Relaxed surfaces of ZrMoP (P-62m)

Miller indices refer to the conventional cell with roughly a = 6.9 Å, c = 3.5 Å. A slab's termination, or an adsorbate's site, needn't be the most stable one. Unless it was free, the lattice is the bulk crystal's, which may come from another functional.

A (11-21) slab (9 Mo, 9 P and 9 Zr atoms), relaxed in RPBE with the first 15 atoms held:
27
Lattice="7.7958 0 0 -1.5771 7.6346 0 0 0 21.1542" pbc="T T F"
P 5.405 3.368 6.275
P 2.205 5.974 6.275
Zr 4.117 1.002 6.596
Zr 0.149 4.235 6.596
Mo 7.041 1.426 6.989
Zr 4.929 6.051 7
Mo -0.028 7.184 6.989
P 1.612 1.979 7.227
Mo 3.136 3.85 7.482
P 5.445 0.304 8.712
P -0.803 5.394 8.712
Zr 5.62 3.031 8.947
Zr 1.831 6.117 8.947
Mo 3.106 1.408 9.33
Mo 0.751 3.326 9.33
Zr 0.298 0.366 9.507
P 3.108 3.816 9.888
Mo 4.668 5.731 9.886
Zr 5.022 0.352 11.299
Zr -0.671 4.989 11.299
P 7 2.215 11.434
P 0.753 7.303 11.434
Zr 1.893 2.324 11.739
Mo 4.657 3.309 11.666
Mo 2.298 5.23 11.666
Mo 6.132 7.528 12.233
P 4.611 5.661 12.433

A (11-21) slab (9 Mo, 9 P and 9 Zr atoms), relaxed in RPBE with the first 14 atoms held:
27
Lattice="7.7958 0 0 -1.5771 7.6346 0 0 0 21.1542" pbc="T T F"
P 4.599 5.646 6.186
Mo 6.119 7.512 6.426
Zr 1.876 2.303 6.906
Mo 4.657 3.29 6.961
Mo 2.28 5.226 6.961
P 6.994 2.2 7.23
P 0.739 7.294 7.23
Zr 5.016 0.341 7.353
Zr -0.681 4.981 7.353
P 3.094 3.799 8.712
Mo 4.653 5.712 8.718
Zr 0.284 0.349 9.183
Mo 3.106 1.408 9.324
Mo 0.751 3.326 9.324
Zr 5.657 2.922 9.626
Zr 1.717 6.131 9.626
P 5.479 0.244 9.945
P -0.869 5.415 9.945
Mo 3.129 3.842 11.165
P 1.614 1.982 11.472
Mo 7.044 1.409 11.671
Zr 4.908 6.026 11.66
Mo -0.045 7.184 11.671
Zr 4.114 0.986 12.032
Zr 0.133 4.229 12.032
P 5.397 3.339 12.324
P 2.178 5.961 12.324

A (11-21) slab with N added as an adsorbate (9 Mo, 1 N, 9 P and 9 Zr atoms), relaxed in RPBE with the first 14 atoms held:
28
Lattice="7.7958 0 0 -1.5771 7.6346 0 0 0 21.1542" pbc="T T F"
P 4.599 5.646 6.186
Mo 6.119 7.512 6.426
Zr 1.876 2.303 6.906
Mo 4.657 3.29 6.961
Mo 2.28 5.226 6.961
P 6.994 2.2 7.23
P 0.739 7.294 7.23
Zr 5.016 0.341 7.353
Zr -0.681 4.981 7.353
P 3.094 3.799 8.712
Mo 4.653 5.712 8.718
Zr 0.284 0.349 9.183
Mo 3.106 1.408 9.324
Mo 0.751 3.326 9.324
Zr 5.63 2.958 9.62
Zr 1.758 6.113 9.62
P 5.486 0.266 9.954
P -0.849 5.426 9.954
Mo 3.115 3.824 11.153
P 1.611 1.978 11.309
Zr 4.897 6.012 11.686
Mo 7.03 1.373 11.751
Mo -0.078 7.163 11.751
Zr 4.076 1.023 12.024
Zr 0.177 4.199 12.024
P 5.394 3.348 12.34
P 2.188 5.96 12.34
N 6.071 7.453 12.744

A (11-21) slab with N added as an adsorbate (9 Mo, 1 N, 9 P and 9 Zr atoms), relaxed in RPBE with the first 15 atoms held:
28
Lattice="7.7958 0 0 -1.5771 7.6346 0 0 0 21.1542" pbc="T T F"
P 5.405 3.368 6.275
P 2.205 5.974 6.275
Zr 4.117 1.002 6.596
Zr 0.149 4.235 6.596
Mo 7.041 1.426 6.989
Zr 4.929 6.051 7
Mo -0.028 7.184 6.989
P 1.612 1.979 7.227
Mo 3.136 3.85 7.482
P 5.445 0.304 8.712
P -0.803 5.394 8.712
Zr 5.62 3.031 8.947
Zr 1.831 6.117 8.947
Mo 3.106 1.408 9.33
Mo 0.751 3.326 9.33
Zr 0.303 0.382 9.492
P 3.108 3.794 9.887
Mo 4.663 5.75 9.878
Zr 5.024 0.388 11.318
P 6.956 2.182 11.305
P 0.786 7.395 11.288
Zr -0.58 4.937 11.433
Mo 4.682 3.377 11.636
Mo 2.395 5.202 11.788
Zr 1.758 2.424 11.876
Mo 6.217 7.596 12.225
P 4.712 5.753 12.435
N 1.058 4.302 12.725
